Relaxed structures from a DFT study of the aqueous equilibrium [Cu(NH3)(H2O)2]⁺ ⇌ [Cu(NH3)(OH)] + H2O + H⁺

They can include metastable forms and fragments. Learned potentials proposed many of the starting structures.

A dissolved species (1 Cu, 5 H, 1 N and 1 O atoms, charge +1, singlet), relaxed in B3LYP-D4 in a continuum of water:
8
pbc="F F F"
Cu -0.037 -0.226 0.161
N -0.223 1.156 -1.145
H 0.024 0.83 -2.085
H -1.183 1.51 -1.197
H 0.38 1.961 -0.944
O 0.098 -1.644 1.451
H 0.059 -1.372 2.385
H 0.882 -2.215 1.374

A dissolved species (1 Cu, 7 H, 1 N and 2 O atoms, charge +1, singlet), relaxed in B3LYP-D4 in a continuum of water:
11
pbc="F F F"
Cu -0.302 -0.205 -0.348
N -1.517 1.267 0.001
H -2.457 1.12 -0.379
H -1.173 2.145 -0.401
H -1.629 1.431 1.007
O 1.589 0.125 0.972
O 0.506 -1.883 -1.015
H 1.88 -0.682 1.428
H 0.191 -2.211 -1.873
H 1.475 -1.873 -1.077
H 1.437 0.766 1.684

A dissolved species (1 Cu, 9 H, 1 N and 3 O atoms, charge +1, singlet), relaxed in B3LYP-D4 in a continuum of water:
14
pbc="F F F"
Cu 0.062 0.044 0.187
N 0.499 0.546 2.056
H 1.435 0.239 2.335
H 0.471 1.559 2.204
H -0.153 0.137 2.732
O -0.51 1.448 -1.439
O 1.363 -1.01 -1.261
O -1.621 -1.276 -0.437
H 0.144 1.43 -2.156
H -0.548 2.378 -1.166
H 2.255 -1.194 -0.929
H 1 -1.883 -1.484
H -2.275 -0.771 -0.946
H -2.123 -1.647 0.304

A dissolved species with 12 outer waters (1 Cu, 31 H, 1 N and 14 O atoms, charge +1, singlet), relaxed in B3LYP-D4 in a continuum of water:
47
pbc="F F F"
Cu -1.19 0.184 -1.277
N -2.821 0.64 -0.361
H -2.867 0.162 0.544
H -3.659 0.375 -0.883
H -2.894 1.65 -0.162
O -0.215 -0.924 0.781
O 0.339 -0.172 -2.411
H 0.547 -1.464 1.091
H 0.039 -0.606 -3.261
H 0.976 -0.827 -2.01
H -0.778 -0.704 1.564
O -1.753 -2.967 -0.381
H -1.242 -2.234 0.037
H -2.612 -2.575 -0.603
O 1.744 2.167 -1.896
H 1.292 1.379 -2.273
H 2.648 2.13 -2.243
O 3.589 -0.024 1.864
H 2.917 0.549 1.416
H 4.4 0.078 1.344
O -0.125 -3.603 -2.549
H -0.776 -3.42 -1.83
H 0.7 -3.193 -2.21
O 0.816 3.132 2.628
H 1.084 2.517 1.897
H 0.955 4.024 2.273
O 1.997 -2.072 -1.497
H 2.887 -2.078 -1.88
H 2.118 -2.183 -0.52
O -2.906 3.508 0.548
H -2.513 3.237 1.411
H -2.222 4.047 0.124
O 2.162 -2.232 1.213
H 2.78 -1.521 1.527
H 2.383 -3.037 1.706
O -1.801 2.564 2.905
H -2.134 2.957 3.726
H -0.837 2.813 2.856
O 1.505 1.328 0.724
H 0.85 0.594 0.675
H 1.621 1.652 -0.202
O -2.014 -0.16 2.664
H -1.941 0.813 2.827
H -2.005 -0.57 3.542
O -0.581 -1.662 -4.417
H -0.007 -1.812 -5.184
H -0.457 -2.458 -3.836

A dissolved species with 12 outer waters (1 Cu, 33 H, 1 N and 15 O atoms, charge +1, singlet), relaxed in B3LYP-D4 in a continuum of water:
50
pbc="F F F"
Cu -1.138 -0.317 0.971
N -1.126 -1.43 2.602
H -0.25 -1.268 3.115
H -1.895 -1.239 3.248
H -1.17 -2.429 2.384
O -1.117 1.47 0.017
O 0.617 -1.292 -0.349
O -2.701 -1.372 -0.501
H -0.334 1.467 -0.597
H -0.975 2.212 0.666
H 1.43 -1.487 0.165
H 0.275 -2.121 -0.745
H -3.005 -0.621 -1.056
H -3.451 -1.622 0.087
O -0.644 3.27 1.932
H -0.462 4.18 1.654
H 0.235 2.9 2.217
O 1.612 -0.501 3.543
H 2.146 -0.806 2.77
H 2.158 -0.687 4.322
O -0.659 -2.001 -4.205
H -0.757 -2.439 -3.324
H 0.235 -2.23 -4.5
O -4.611 -2.131 1.32
H -5.49 -2.35 0.973
H -4.773 -1.418 1.958
O 2.928 1.464 0.183
H 2.325 1.471 -0.589
H 3.75 1.933 -0.095
O -0.997 -3.072 -1.69
H -1.726 -2.545 -1.266
H -1.236 -4.004 -1.582
O -0.875 0.742 -3.799
H -1.677 0.847 -3.243
H -0.809 -0.229 -3.965
O -2.971 0.993 -1.928
H -2.426 1.369 -1.196
H -3.749 1.565 -2.01
O 0.901 1.012 -1.716
H 0.854 0.092 -1.352
H 0.355 0.982 -2.541
O 1.724 2.15 2.587
H 2.163 1.958 1.726
H 1.636 1.268 3.014
O 2.891 -1.079 1.181
H 3.042 -0.176 0.799
H 3.733 -1.551 1.103
O 5.274 2.752 -0.483
H 5.199 3.716 -0.402
H 5.542 2.607 -1.404

A dissolved species (1 Cu, 4 H, 1 N and 1 O atoms, singlet), relaxed in B3LYP-D4 in a continuum of water:
7
pbc="F F F"
Cu 0.497 -0.215 0.43
N -1.063 0.223 -0.599
H -1.37 1.19 -0.448
H -1.861 -0.377 -0.365
H -0.904 0.12 -1.606
O 1.951 -0.681 1.467
H 2.752 -0.26 1.122

A dissolved species (1 Cu, 4 H, 1 N and 1 O atoms, singlet), relaxed in B3LYP-D4 in a continuum of water:
7
pbc="F F F"
Cu 0.062 0.176 -0.665
N -0.322 -0.49 1.093
H -1.286 -0.292 1.381
H 0.288 -0.075 1.805
H -0.199 -1.506 1.159
O 0.37 0.768 -2.386
H 1.086 1.42 -2.387

A dissolved species with 12 outer waters (1 Cu, 28 H, 1 N and 13 O atoms, singlet), relaxed in B3LYP-D4 in a continuum of water:
43
pbc="F F F"
Cu -0.048 -1.161 -0.719
N -1.231 -2.461 0.035
H -2.164 -2.456 -0.385
H -1.345 -2.279 1.04
H -0.849 -3.412 -0.061
O 1.071 0.177 -1.39
H 1.924 -0.165 -1.696
O -0.906 -1.41 2.852
H -1.045 -0.479 2.522
H -1.238 -1.418 3.761
O 0.382 -5.01 -0.23
H 1.153 -4.429 -0.017
H 0.323 -5.628 0.513
O -1.244 1.057 1.83
H -1.893 0.955 1.095
H -0.4 1.351 1.409
O 1.81 -1.883 2.533
H 2.216 -0.983 2.509
H 0.845 -1.726 2.664
O -0.339 1.535 -3.089
H 0.074 1.547 -3.965
H 0.284 1.008 -2.483
O -3.21 0.687 -0.079
H -3.788 1.462 -0.13
H -2.986 0.474 -1.02
O -0.975 3.911 -1.912
H -1.113 4.577 -2.601
H -0.74 3.078 -2.396
O 1.164 1.783 0.715
H 1.194 2.72 0.41
H 1.186 1.214 -0.11
O 2.461 -3.291 0.32
H 2.525 -2.659 -0.411
H 2.204 -2.743 1.111
O 2.956 0.635 2.384
H 2.326 1.135 1.8
H 2.935 1.099 3.234
O 1.064 4.401 -0.166
H 1.847 4.667 -0.671
H 0.348 4.289 -0.842
O -2.619 0.089 -2.692
H -2.37 -0.846 -2.76
H -1.792 0.588 -2.912
